Relaxed crystal structures

NaPb3 (Pm-3m), relaxed in PBE:
{"group": "Pm-3m", "cell": {"a": 4.952}, "sites": [["Na", "1a", 0, 0, 0], ["Pb", "3c", 0, 0.5, 0.5]]}

ErGa3 (Pm-3m), relaxed in PBE:
{"group": "Pm-3m", "cell": {"a": 4.251}, "sites": [["Er", "1a", 0, 0, 0], ["Ga", "3c", 0, 0.5, 0.5]]}

La3Sb (Pm-3m), relaxed in PBE:
{"group": "Pm-3m", "cell": {"a": 5.009}, "sites": [["Sb", "1a", 0, 0, 0], ["La", "3c", 0, 0.5, 0.5]]}

Ca3Bi (Pm-3m), relaxed in PBE:
{"group": "Pm-3m", "cell": {"a": 5.111}, "sites": [["Bi", "1a", 0, 0, 0], ["Ca", "3c", 0, 0.5, 0.5]]}

Ca3Pb (Pm-3m), relaxed in PBE:
{"group": "Pm-3m", "cell": {"a": 5.077}, "sites": [["Pb", "1a", 0, 0, 0], ["Ca", "3c", 0, 0.5, 0.5]]}

PrSn3 (Pm-3m), relaxed in PBE:
{"group": "Pm-3m", "cell": {"a": 4.803}, "sites": [["Pr", "1a", 0, 0, 0], ["Sn", "3c", 0, 0.5, 0.5]]}

EuSn3 (Pm-3m), relaxed in PBE:
{"group": "Pm-3m", "cell": {"a": 4.779}, "sites": [["Eu", "1a", 0, 0, 0], ["Sn", "3c", 0, 0.5, 0.5]]}
